Relaxed structures from a DFT study of an adlayer of Me-amd on Rh(111)

They can include metastable forms and reference structures, such as a clean host or a free molecule. Learned potentials proposed many of the starting structures, and made any amorphous part.

A slab (C16H36N8Rh100), relaxed in rev-vdW-DF2 with the first 50 atoms held:
160
Lattice="13.4753 0 0 -6.7377 11.67 0 0 0 25" pbc="T T F"
Rh 0 1.556 6
Rh 2.695 1.556 6
Rh 5.39 1.556 6
Rh 8.085 1.556 6
Rh 10.78 1.556 6
Rh -1.347 3.89 6
Rh 1.348 3.89 6
Rh 4.043 3.89 6
Rh 6.738 3.89 6
Rh 9.433 3.89 6
Rh -2.695 6.224 6
Rh 0 6.224 6
Rh 2.695 6.224 6
Rh 5.39 6.224 6
Rh 8.085 6.224 6
Rh -4.043 8.558 6
Rh -1.347 8.558 6
Rh 1.348 8.558 6
Rh 4.043 8.558 6
Rh 6.738 8.558 6
Rh -5.39 10.892 6
Rh -2.695 10.892 6
Rh 0 10.892 6
Rh 2.695 10.892 6
Rh 5.39 10.892 6
Rh 1.348 0.778 8.2
Rh 4.043 0.778 8.2
Rh 6.738 0.778 8.2
Rh 9.433 0.778 8.2
Rh 12.128 0.778 8.2
Rh 0 3.112 8.2
Rh 2.695 3.112 8.2
Rh 5.39 3.112 8.2
Rh 8.085 3.112 8.2
Rh 10.78 3.112 8.2
Rh -1.347 5.446 8.2
Rh 1.348 5.446 8.2
Rh 4.043 5.446 8.2
Rh 6.738 5.446 8.2
Rh 9.433 5.446 8.2
Rh -2.695 7.78 8.2
Rh 0 7.78 8.2
Rh 2.695 7.78 8.2
Rh 5.39 7.78 8.2
Rh 8.085 7.78 8.2
Rh -4.043 10.114 8.2
Rh -1.347 10.114 8.2
Rh 1.348 10.114 8.2
Rh 4.043 10.114 8.2
Rh 6.738 10.114 8.2
Rh 1.35 2.336 10.345
Rh 8.088 4.666 10.342
Rh -0.001 9.334 10.345
Rh 5.391 9.335 10.346
Rh 2.698 0.003 10.377
Rh 4.046 2.346 10.373
Rh 6.75 2.322 10.373
Rh 9.422 2.326 10.37
Rh 12.12 2.342 10.376
Rh -0.014 4.66 10.38
Rh 2.71 4.66 10.374
Rh 5.392 4.665 10.378
Rh 10.78 4.663 10.37
Rh -4.03 6.999 10.375
Rh -1.363 6.994 10.377
Rh 1.351 6.995 10.354
Rh 4.061 6.995 10.379
Rh 6.73 6.996 10.376
Rh -5.389 9.347 10.379
Rh -2.694 9.351 10.375
Rh 2.695 9.352 10.38
Rh -6.723 11.665 10.373
Rh -1.359 11.666 10.373
Rh 1.346 11.668 10.373
Rh 4.035 11.666 10.379
Rh 0.009 1.563 12.502
Rh 2.692 1.579 12.507
Rh 5.389 1.556 12.502
Rh 10.799 1.563 12.509
Rh 1.348 3.897 12.513
Rh 6.758 3.881 12.502
Rh 9.418 3.882 12.505
Rh 0.027 6.247 12.522
Rh 2.673 6.245 12.518
Rh 8.086 6.212 12.506
Rh -4.05 8.53 12.504
Rh -1.334 8.556 12.513
Rh 1.339 8.552 12.52
Rh 4.044 8.562 12.512
Rh 6.734 8.555 12.515
Rh -0.015 10.874 12.503
Rh 5.397 10.891 12.508
Rh 8.093 1.55 12.643
Rh -1.341 3.901 12.64
Rh 4.039 3.9 12.642
Rh -2.688 6.217 12.643
Rh -2.704 10.884 12.642
Rh 2.697 10.899 12.647
Rh 5.383 6.215 12.656
Rh -5.382 10.887 12.654
N 8.195 1.429 14.685
N -1.507 4.002 14.676
N 4.108 4.025 14.681
N -2.625 6.048 14.68
N 5.325 6.015 14.696
N -5.196 10.906 14.696
N -2.863 10.898 14.686
N 2.594 11.062 14.687
H 3.259 2.114 14.788
H -0.218 2.365 14.825
H 7.494 3.398 14.797
H 6.659 7.618 14.81
H -3.278 8.027 14.822
H 3.872 9.415 14.813
H -0.8 11.223 14.79
H 6.213 11.206 14.817
C 8.693 0.372 15.336
C -2.173 4.965 15.321
C 4.658 5.05 15.34
C -4.026 10.835 15.342
C -0.976 2.879 15.44
C 3.424 2.986 15.445
C 7.597 2.516 15.453
C 6.004 7.039 15.482
C -3.221 7.128 15.458
C 3.171 9.968 15.461
C -1.62 10.895 15.451
C 7.049 10.927 15.482
H 11.717 2.133 15.682
H 6.581 2.262 15.816
H 2.432 3.318 15.806
H 9.223 6.89 15.783
H 2.403 9.245 15.797
H -1.355 9.886 15.822
H 5.296 7.751 15.949
H 6.808 9.938 15.915
H 0.352 0.003 16.297
H 4.025 2.64 16.306
H 8.224 2.817 16.312
H 6.642 6.6 16.272
H -2.612 7.383 16.345
H 3.741 10.33 16.336
H -1.657 11.596 16.305
H -0.481 3.205 16.372
C 8.527 0.27 16.838
C -2.432 4.819 16.806
C 4.517 5.115 16.846
C -4.024 10.676 16.849
H 10.924 3.764 17.078
H 10.129 5.348 17.099
H 1.649 10.895 17.143
H 7.658 0.841 17.183
H 3.542 4.726 17.162
H 4.603 6.143 17.213
H -4.896 10.103 17.184
H -3.124 10.153 17.191
H 5.295 4.513 17.345
H 9.415 0.654 17.369
H -1.6 5.227 17.404
H -4.056 11.656 17.355

A slab (C20H45N10Rh100), relaxed in rev-vdW-DF2 with the first 50 atoms held:
175
Lattice="13.4753 0 0 -6.7377 11.67 0 0 0 25" pbc="T T F"
Rh 0 1.556 6
Rh 2.695 1.556 6
Rh 5.39 1.556 6
Rh 8.085 1.556 6
Rh 10.78 1.556 6
Rh -1.347 3.89 6
Rh 1.348 3.89 6
Rh 4.043 3.89 6
Rh 6.738 3.89 6
Rh 9.433 3.89 6
Rh -2.695 6.224 6
Rh 0 6.224 6
Rh 2.695 6.224 6
Rh 5.39 6.224 6
Rh 8.085 6.224 6
Rh -4.043 8.558 6
Rh -1.347 8.558 6
Rh 1.348 8.558 6
Rh 4.043 8.558 6
Rh 6.738 8.558 6
Rh -5.39 10.892 6
Rh -2.695 10.892 6
Rh 0 10.892 6
Rh 2.695 10.892 6
Rh 5.39 10.892 6
Rh 1.348 0.778 8.2
Rh 4.043 0.778 8.2
Rh 6.738 0.778 8.2
Rh 9.433 0.778 8.2
Rh 12.128 0.778 8.2
Rh 0 3.112 8.2
Rh 2.695 3.112 8.2
Rh 5.39 3.112 8.2
Rh 8.085 3.112 8.2
Rh 10.78 3.112 8.2
Rh -1.347 5.446 8.2
Rh 1.348 5.446 8.2
Rh 4.043 5.446 8.2
Rh 6.738 5.446 8.2
Rh 9.433 5.446 8.2
Rh -2.695 7.78 8.2
Rh 0 7.78 8.2
Rh 2.695 7.78 8.2
Rh 5.39 7.78 8.2
Rh 8.085 7.78 8.2
Rh -4.043 10.114 8.2
Rh -1.347 10.114 8.2
Rh 1.348 10.114 8.2
Rh 4.043 10.114 8.2
Rh 6.738 10.114 8.2
Rh 1.35 2.33 10.342
Rh 4.043 7.004 10.341
Rh 0.003 9.342 10.338
Rh 5.387 0.014 10.374
Rh 8.088 0.007 10.377
Rh 4.045 2.329 10.369
Rh 6.735 2.321 10.409
Rh 9.417 2.331 10.366
Rh 12.12 2.342 10.375
Rh -2.679 4.662 10.361
Rh 0.004 4.665 10.374
Rh 2.708 4.655 10.372
Rh 5.383 4.662 10.373
Rh 8.083 4.679 10.366
Rh -4.044 7.027 10.404
Rh -1.333 6.991 10.359
Rh 1.338 6.991 10.375
Rh 6.746 7 10.371
Rh -2.705 9.331 10.357
Rh 5.409 9.325 10.377
Rh 8.069 9.327 10.419
Rh 2.697 9.352 10.371
Rh -4.058 11.659 10.364
Rh 4.03 11.657 10.383
Rh 6.737 11.659 10.365
Rh 0 1.559 12.498
Rh 2.668 1.553 12.501
Rh 10.797 1.559 12.509
Rh 1.361 3.873 12.502
Rh 6.755 3.915 12.506
Rh 9.445 3.885 12.487
Rh -2.679 6.239 12.482
Rh 2.703 6.229 12.503
Rh 5.371 6.215 12.506
Rh 4.031 8.55 12.499
Rh -1.317 8.567 12.488
Rh 1.346 8.558 12.502
Rh -2.676 10.899 12.49
Rh -0.011 10.878 12.503
Rh 5.375 10.884 12.507
Rh 5.369 1.569 12.635
Rh 8.095 1.573 12.649
Rh 4.042 3.893 12.628
Rh 0.006 6.215 12.646
Rh 8.121 6.224 12.592
Rh -5.401 10.9 12.627
Rh -1.338 3.892 12.651
Rh 6.729 8.501 12.669
Rh -3.993 8.611 12.665
Rh 2.68 10.909 12.674
N 8.187 6.291 14.613
N 8.239 1.532 14.705
N 4.988 1.587 14.657
N 4.131 3.75 14.671
N -1.225 4.007 14.699
N -0.093 6.046 14.695
H -2.057 7.921 14.717
N 6.644 8.017 14.694
N -3.719 9.189 14.672
N -5.329 10.87 14.666
N 2.376 11.041 14.713
H -0.197 0.526 14.755
H 11.015 2.322 14.823
H 7.35 3.429 14.801
H 3.694 5.782 14.848
H 0.543 8.024 14.819
H -0.723 11.441 14.807
H 9.354 4.563 14.854
H -3.222 6.07 14.912
H 2.869 9.019 14.86
H 5.329 9.617 14.89
C 9.3 5.601 15.225
C 4.403 2.603 15.299
C -0.587 4.987 15.346
C 7.359 7.072 15.308
C -4.475 10.088 15.323
C 0.617 0.168 15.409
C 5.307 0.375 15.4
C 8.699 0.466 15.362
C 3.598 4.861 15.446
C -2.637 8.547 15.415
C 7.763 2.668 15.486
C 11.641 2.942 15.488
C 0.503 7.13 15.463
C 5.69 8.77 15.49
C 2.638 9.862 15.527
H -2.327 11.425 15.568
H 1.219 1.052 15.701
H 2.521 4.727 15.672
H 1.541 6.906 15.775
H 4.814 8.155 15.765
H -1.083 2.274 15.949
H -1.937 9.28 15.857
H 8.572 3.138 16.069
H 1.758 9.583 16.136
H 6.956 2.385 16.183
H -3.006 7.884 16.221
H 3.493 10.003 16.212
H 10.99 3.338 16.29
H 9.271 5.593 16.33
H -6.588 11.41 16.315
H 5.782 0.587 16.376
H 4.149 5.013 16.394
H -0.09 7.392 16.359
H 6.136 9.174 16.418
C 4.029 2.472 16.762
C 7.167 6.835 16.794
C -4.384 10.242 16.829
C 8.764 0.463 16.876
C -0.425 4.896 16.851
H 3.061 2.955 16.952
H 3.953 1.425 17.069
H 7.495 5.828 17.076
H 6.104 6.921 17.053
H -4.252 11.297 17.109
H 9.748 0.105 17.214
H -0.339 3.852 17.173
H 0.47 5.43 17.189
H 8.6 1.455 17.303
H -3.565 9.665 17.266
H -5.323 9.908 17.299
H 1.274 11.449 17.303
H 4.773 2.961 17.416
H -1.294 5.332 17.374
H 7.717 7.563 17.412

A slab (C20H45N10Rh100), relaxed in rev-vdW-DF2 with the first 50 atoms held:
175
Lattice="13.4753 0 0 -6.7377 11.67 0 0 0 25" pbc="T T F"
Rh 0 1.556 6
Rh 2.695 1.556 6
Rh 5.39 1.556 6
Rh 8.085 1.556 6
Rh 10.78 1.556 6
Rh -1.347 3.89 6
Rh 1.348 3.89 6
Rh 4.043 3.89 6
Rh 6.738 3.89 6
Rh 9.433 3.89 6
Rh -2.695 6.224 6
Rh 0 6.224 6
Rh 2.695 6.224 6
Rh 5.39 6.224 6
Rh 8.085 6.224 6
Rh -4.043 8.558 6
Rh -1.347 8.558 6
Rh 1.348 8.558 6
Rh 4.043 8.558 6
Rh 6.738 8.558 6
Rh -5.39 10.892 6
Rh -2.695 10.892 6
Rh 0 10.892 6
Rh 2.695 10.892 6
Rh 5.39 10.892 6
Rh 1.348 0.778 8.2
Rh 4.043 0.778 8.2
Rh 6.738 0.778 8.2
Rh 9.433 0.778 8.2
Rh 12.128 0.778 8.2
Rh 0 3.112 8.2
Rh 2.695 3.112 8.2
Rh 5.39 3.112 8.2
Rh 8.085 3.112 8.2
Rh 10.78 3.112 8.2
Rh -1.347 5.446 8.2
Rh 1.348 5.446 8.2
Rh 4.043 5.446 8.2
Rh 6.738 5.446 8.2
Rh 9.433 5.446 8.2
Rh -2.695 7.78 8.2
Rh 0 7.78 8.2
Rh 2.695 7.78 8.2
Rh 5.39 7.78 8.2
Rh 8.085 7.78 8.2
Rh -4.043 10.114 8.2
Rh -1.347 10.114 8.2
Rh 1.348 10.114 8.2
Rh 4.043 10.114 8.2
Rh 6.738 10.114 8.2
Rh 1.352 2.331 10.339
Rh 4.045 7.004 10.342
Rh -2.704 9.335 10.344
Rh 0.003 9.342 10.334
Rh 5.369 0.008 10.424
Rh 8.081 0.003 10.374
Rh 4.046 2.331 10.37
Rh 6.732 2.318 10.413
Rh 9.415 2.331 10.362
Rh 12.118 2.343 10.371
Rh -2.681 4.66 10.36
Rh 0.004 4.663 10.372
Rh 2.709 4.655 10.368
Rh 5.386 4.662 10.373
Rh 8.081 4.688 10.377
Rh -4.046 7.026 10.41
Rh -1.33 6.987 10.355
Rh 1.338 6.989 10.373
Rh 6.745 7.005 10.375
Rh 5.407 9.328 10.371
Rh 8.072 9.336 10.409
Rh 2.696 9.351 10.366
Rh -4.045 11.663 10.362
Rh 4.025 11.658 10.383
Rh 6.736 11.662 10.36
Rh -0.001 1.565 12.493
Rh 2.677 1.562 12.496
Rh 10.795 1.561 12.505
Rh 1.363 3.872 12.499
Rh 6.754 3.915 12.511
Rh 9.444 3.892 12.487
Rh -2.684 6.229 12.488
Rh 2.706 6.229 12.5
Rh 5.38 6.221 12.508
Rh -1.302 8.54 12.467
Rh 1.353 8.553 12.497
Rh 4.033 8.551 12.492
Rh -0.007 10.876 12.507
Rh 5.375 10.893 12.504
Rh 8.1 1.566 12.634
Rh -1.34 3.888 12.65
Rh 4.045 3.902 12.626
Rh 0.006 6.202 12.647
Rh 8.122 6.233 12.642
Rh -3.996 8.584 12.601
Rh -5.417 10.933 12.606
Rh -2.687 10.853 12.586
Rh 5.367 1.568 12.654
Rh 6.732 8.524 12.657
Rh 2.681 10.901 12.673
N -3.379 9.668 14.437
H -1.451 8.805 14.518
N -5.242 11.027 14.63
N 8.296 1.529 14.681
N 5.047 1.668 14.686
H 7.638 3.514 14.726
N 4.111 3.8 14.668
N -1.233 3.996 14.699
N -0.092 6.029 14.698
N 8.233 6.464 14.679
N 6.643 8.157 14.695
N 2.352 11.011 14.711
H 11.017 2.304 14.819
H 9.77 5.05 14.783
H 3.606 5.821 14.803
H 0.644 7.969 14.799
H 5.114 9.564 14.757
H 0.653 1.236 14.888
H 2.801 8.981 14.879
H -0.69 11.512 14.863
C -2.329 8.967 15.181
C -4.337 10.272 15.214
C 4.435 2.678 15.315
C -0.6 4.978 15.349
C 7.381 7.253 15.34
C 0.629 0.244 15.383
C 8.718 0.457 15.35
C 7.942 2.722 15.432
C 3.556 4.911 15.427
C 5.613 8.862 15.441
H 6.318 11.574 15.355
C 5.419 0.506 15.477
C 11.633 2.931 15.486
C 9.206 5.713 15.457
C 0.504 7.108 15.47
H -2.651 7.975 15.534
C 2.559 9.828 15.534
H 2.49 4.746 15.682
H 4.847 8.173 15.839
H -2.207 11.601 15.783
H 1.502 6.847 15.871
H -1.093 2.269 15.958
H 8.796 3.1 16.015
H -3.533 6.373 15.955
H -1.947 9.554 16.035
H 7.093 2.556 16.118
H 1.649 9.568 16.107
H 8.734 5.096 16.238
H 10.976 3.327 16.282
H -0.139 7.435 16.31
H 6.024 9.456 16.281
H 3.385 9.955 16.257
H 0.952 0.38 16.429
H 5.986 0.778 16.387
H 4.124 5.109 16.356
C -4.353 10.045 16.71
C 4.093 2.55 16.786
C 7.237 7.05 16.836
C 8.797 0.468 16.863
C -0.465 4.892 16.856
H -4.011 9.031 16.947
H 3.194 3.128 17.031
H 6.802 6.054 17.029
H 3.905 1.504 17.057
H -5.365 10.163 17.112
H 9.815 0.206 17.191
H -0.332 3.852 17.178
H 0.392 5.47 17.218
H -3.691 10.745 17.248
H 8.541 1.44 17.292
H 8.212 7.076 17.34
H 6.592 7.796 17.307
H 1.382 11.386 17.298
H 4.912 2.916 17.429
H -1.368 5.278 17.36

A slab (C20H45N10Rh100), relaxed in rev-vdW-DF2 with the first 50 atoms held:
175
Lattice="13.4753 0 0 -6.7377 11.67 0 0 0 25" pbc="T T F"
Rh 0 1.556 6
Rh 2.695 1.556 6
Rh 5.39 1.556 6
Rh 8.085 1.556 6
Rh 10.78 1.556 6
Rh -1.347 3.89 6
Rh 1.348 3.89 6
Rh 4.043 3.89 6
Rh 6.738 3.89 6
Rh 9.433 3.89 6
Rh -2.695 6.224 6
Rh 0 6.224 6
Rh 2.695 6.224 6
Rh 5.39 6.224 6
Rh 8.085 6.224 6
Rh -4.043 8.558 6
Rh -1.347 8.558 6
Rh 1.348 8.558 6
Rh 4.043 8.558 6
Rh 6.738 8.558 6
Rh -5.39 10.892 6
Rh -2.695 10.892 6
Rh 0 10.892 6
Rh 2.695 10.892 6
Rh 5.39 10.892 6
Rh 1.348 0.778 8.2
Rh 4.043 0.778 8.2
Rh 6.738 0.778 8.2
Rh 9.433 0.778 8.2
Rh 12.128 0.778 8.2
Rh 0 3.112 8.2
Rh 2.695 3.112 8.2
Rh 5.39 3.112 8.2
Rh 8.085 3.112 8.2
Rh 10.78 3.112 8.2
Rh -1.347 5.446 8.2
Rh 1.348 5.446 8.2
Rh 4.043 5.446 8.2
Rh 6.738 5.446 8.2
Rh 9.433 5.446 8.2
Rh -2.695 7.78 8.2
Rh 0 7.78 8.2
Rh 2.695 7.78 8.2
Rh 5.39 7.78 8.2
Rh 8.085 7.78 8.2
Rh -4.043 10.114 8.2
Rh -1.347 10.114 8.2
Rh 1.348 10.114 8.2
Rh 4.043 10.114 8.2
Rh 6.738 10.114 8.2
Rh 6.741 2.334 10.341
Rh -2.687 4.67 10.337
Rh 4.04 7 10.338
Rh 0.011 0.009 10.358
Rh 10.777 0.017 10.376
Rh -1.344 2.33 10.373
Rh 1.331 2.335 10.418
Rh 4.043 2.34 10.37
Rh 9.444 2.332 10.357
Rh 0.017 4.658 10.377
Rh 2.691 4.659 10.369
Rh 5.374 4.662 10.372
Rh 8.08 4.69 10.376
Rh -1.348 7.014 10.364
Rh 1.344 7.008 10.358
Rh 6.733 7.001 10.37
Rh 9.42 7 10.367
Rh -2.698 9.332 10.382
Rh -0.014 9.32 10.419
Rh 2.683 9.335 10.364
Rh 5.397 9.34 10.367
Rh 8.076 9.326 10.375
Rh -1.334 11.644 10.416
Rh -4.019 11.667 10.375
Rh 1.337 11.659 10.362
Rh 2.702 1.536 12.497
Rh 5.413 1.565 12.505
Rh 8.094 1.575 12.49
Rh -1.35 3.915 12.508
Rh 6.74 3.888 12.506
Rh 9.429 3.904 12.489
Rh -2.697 6.203 12.491
Rh -0.005 6.221 12.493
Rh 2.704 6.234 12.489
Rh 5.366 6.218 12.503
Rh -4.049 8.559 12.509
Rh 4.041 8.55 12.492
Rh -5.377 10.875 12.499
Rh 2.731 10.914 12.504
Rh 5.392 10.876 12.497
Rh -0.015 1.525 12.636
Rh 4.047 3.88 12.637
Rh 8.074 6.238 12.647
Rh 1.37 8.546 12.61
Rh -1.382 8.55 12.642
Rh 6.724 8.556 12.639
Rh 10.782 1.583 12.655
Rh 1.359 3.891 12.661
Rh -2.674 10.904 12.663
Rh 0.067 10.893 12.654
N -0.322 1.088 14.643
N 1.48 8.645 14.646
N 10.955 1.795 14.692
N 3.896 3.898 14.684
N 1.566 4.008 14.707
H -1.521 6.507 14.702
N 7.996 6.485 14.693
N 6.659 8.388 14.678
N -1.82 8.575 14.66
N -2.562 10.784 14.714
N 0.596 10.795 14.663
H -5.289 11.665 14.659
H 9.061 2.658 14.832
H 5.952 3.541 14.795
H -0.518 3.942 14.843
H 9.537 5.107 14.845
H 1.883 6.606 14.789
H 5.635 10.207 14.812
H 6.406 0.982 14.87
H 3.501 1.085 14.864
C 12.066 1.432 15.332
C 2.743 4.049 15.343
C 7.231 7.374 15.332
C -2.199 9.662 15.339
C 1.231 9.793 15.279
C 7.088 0.333 15.436
C 0.828 0.587 15.358
C 5.139 3.912 15.444
C -1.588 7.349 15.412
C 2.051 7.525 15.377
C 5.812 9.307 15.423
C 3.838 0.274 15.528
C 9.918 2.434 15.484
C 0.346 4.157 15.493
C 8.718 5.493 15.47
H 3.145 7.619 15.521
H 8.01 0.902 15.61
H 4.817 8.87 15.642
H 1.454 1.418 15.727
H 8.078 4.633 15.747
H 5.418 4.936 15.76
H 10.274 3.385 15.921
H 0.22 5.187 15.875
H -0.635 7.382 15.973
H 4.696 0.663 16.099
H -2.408 7.128 16.117
H 3.035 0.05 16.249
H -6.168 11.59 16.198
H 9.57 1.795 16.316
H 5.098 3.258 16.336
H 0.315 3.461 16.348
H 6.632 0.111 16.418
H 9.167 5.914 16.389
H 1.573 7.383 16.366
H 6.274 9.625 16.374
C 1.704 9.985 16.706
C 12.058 1.419 16.848
C 2.789 4.278 16.841
C 6.989 7.234 16.823
H 2.117 10.994 16.835
C -2.244 9.607 16.853
H 2.487 9.266 16.967
H 3.632 4.93 17.106
H 5.942 7.464 17.061
H 11.396 0.62 17.224
H 11.67 2.37 17.239
H 1.872 4.747 17.211
H 7.198 6.22 17.175
H -3.247 9.295 17.197
H -0.422 1.267 17.274
H -1.519 8.89 17.254
H -2.037 10.586 17.298
H 2.926 3.328 17.386
H 7.617 7.932 17.402
H 0.881 9.874 17.433

A slab (C20H45N10Rh100), relaxed in rev-vdW-DF2 with the first 50 atoms held:
175
Lattice="13.4753 0 0 -6.7377 11.67 0 0 0 25" pbc="T T F"
Rh 0 1.556 6
Rh 2.695 1.556 6
Rh 5.39 1.556 6
Rh 8.085 1.556 6
Rh 10.78 1.556 6
Rh -1.347 3.89 6
Rh 1.348 3.89 6
Rh 4.043 3.89 6
Rh 6.738 3.89 6
Rh 9.433 3.89 6
Rh -2.695 6.224 6
Rh 0 6.224 6
Rh 2.695 6.224 6
Rh 5.39 6.224 6
Rh 8.085 6.224 6
Rh -4.043 8.558 6
Rh -1.347 8.558 6
Rh 1.348 8.558 6
Rh 4.043 8.558 6
Rh 6.738 8.558 6
Rh -5.39 10.892 6
Rh -2.695 10.892 6
Rh 0 10.892 6
Rh 2.695 10.892 6
Rh 5.39 10.892 6
Rh 1.348 0.778 8.2
Rh 4.043 0.778 8.2
Rh 6.738 0.778 8.2
Rh 9.433 0.778 8.2
Rh 12.128 0.778 8.2
Rh 0 3.112 8.2
Rh 2.695 3.112 8.2
Rh 5.39 3.112 8.2
Rh 8.085 3.112 8.2
Rh 10.78 3.112 8.2
Rh -1.347 5.446 8.2
Rh 1.348 5.446 8.2
Rh 4.043 5.446 8.2
Rh 6.738 5.446 8.2
Rh 9.433 5.446 8.2
Rh -2.695 7.78 8.2
Rh 0 7.78 8.2
Rh 2.695 7.78 8.2
Rh 5.39 7.78 8.2
Rh 8.085 7.78 8.2
Rh -4.043 10.114 8.2
Rh -1.347 10.114 8.2
Rh 1.348 10.114 8.2
Rh 4.043 10.114 8.2
Rh 6.738 10.114 8.2
Rh 1.349 2.331 10.342
Rh 0 9.344 10.337
Rh 5.383 0.016 10.373
Rh 8.083 0.008 10.379
Rh 4.043 2.335 10.372
Rh 6.727 2.327 10.406
Rh 9.414 2.327 10.362
Rh 12.12 2.34 10.375
Rh -2.68 4.66 10.358
Rh 0.003 4.666 10.373
Rh 2.708 4.659 10.372
Rh 5.379 4.683 10.417
Rh 8.082 4.669 10.354
Rh -4.035 7.022 10.393
Rh -1.332 6.992 10.356
Rh 1.337 6.99 10.38
Rh 4.043 6.998 10.352
Rh 6.746 6.998 10.366
Rh -2.707 9.331 10.356
Rh 2.693 9.35 10.367
Rh 5.402 9.331 10.356
Rh 8.068 9.325 10.416
Rh -4.065 11.659 10.371
Rh 4.023 11.659 10.382
Rh 6.736 11.66 10.366
Rh 2.659 1.546 12.505
Rh 0.004 1.558 12.499
Rh 10.793 1.556 12.506
Rh 1.356 3.872 12.499
Rh 6.755 3.901 12.505
Rh 9.45 3.876 12.481
Rh -2.677 6.237 12.476
Rh 2.698 6.229 12.506
Rh -1.322 8.567 12.488
Rh 1.339 8.561 12.501
Rh 4.01 8.575 12.475
Rh -2.687 10.896 12.49
Rh -0.019 10.877 12.504
Rh 5.372 10.89 12.502
Rh 5.362 1.562 12.631
Rh 8.089 1.577 12.648
Rh -1.34 3.888 12.648
Rh 4.037 3.897 12.635
Rh 5.412 6.245 12.625
Rh 8.139 6.204 12.566
Rh 6.74 8.505 12.607
Rh 0.005 6.214 12.655
Rh -3.999 8.598 12.659
Rh -5.41 10.878 12.651
Rh 2.669 10.915 12.69
N 6.137 7.359 14.442
H 4.597 8.764 14.538
N 4.955 1.562 14.648
N 8.108 6.169 14.59
H 12.991 0.128 14.75
N 8.209 1.556 14.704
N 3.994 3.679 14.675
N -1.249 3.995 14.697
N -0.131 6.041 14.707
N -3.78 9.068 14.683
N -5.467 10.669 14.695
N 2.325 11.057 14.729
H 11.002 2.3 14.805
H 7.248 3.417 14.809
H -2.089 7.841 14.756
H 0.469 8.027 14.85
H 9.379 4.539 14.914
H 3.384 5.659 14.863
H -3.317 6.108 14.927
H 2.551 8.997 14.892
H -0.658 11.482 14.859
C 7.069 6.685 15.198
C 5.145 8.093 15.224
C 4.258 2.515 15.275
C 9.247 5.581 15.254
C -4.589 9.908 15.347
C 5.252 0.333 15.368
C 8.671 0.496 15.367
C 3.305 4.715 15.428
C -0.623 4.977 15.351
C -2.665 8.495 15.429
H -2.354 11.318 15.362
C -6.424 11.476 15.441
C 7.694 2.67 15.489
C 11.64 2.907 15.471
H 2.224 4.499 15.541
C 0.445 7.128 15.485
C 2.52 9.872 15.552
H 4.408 7.442 15.726
H 1.487 6.918 15.795
H -1.971 9.268 15.809
H 0.78 0.723 15.851
H -1.069 2.233 15.897
H 5.624 8.748 15.974
H 8.485 3.169 16.074
H 3.465 9.905 16.127
H 6.903 2.351 16.19
H 11.003 3.279 16.297
H -2.997 7.884 16.291
H 1.687 9.727 16.265
H 6.568 10.916 16.263
H 5.556 0.517 16.416
H 3.749 4.873 16.429
H 9.196 5.613 16.356
H -0.149 7.37 16.385
C 3.745 2.264 16.679
C 6.83 6.517 16.679
H 3.487 1.206 16.812
C 8.75 0.536 16.881
H 2.844 2.855 16.878
C -0.471 4.879 16.857
H 5.782 6.235 16.855
C -4.46 9.989 16.855
H 7.464 5.733 17.105
H -3.428 10.245 17.138
H 8.907 1.559 17.241
H -0.371 3.834 17.172
H 0.413 5.423 17.206
H 7.01 7.451 17.236
H 2.837 11.586 17.25
H 7.82 0.162 17.342
H -4.68 9.015 17.323
H -5.123 10.74 17.292
H 4.495 2.524 17.445
H -1.35 5.298 17.378
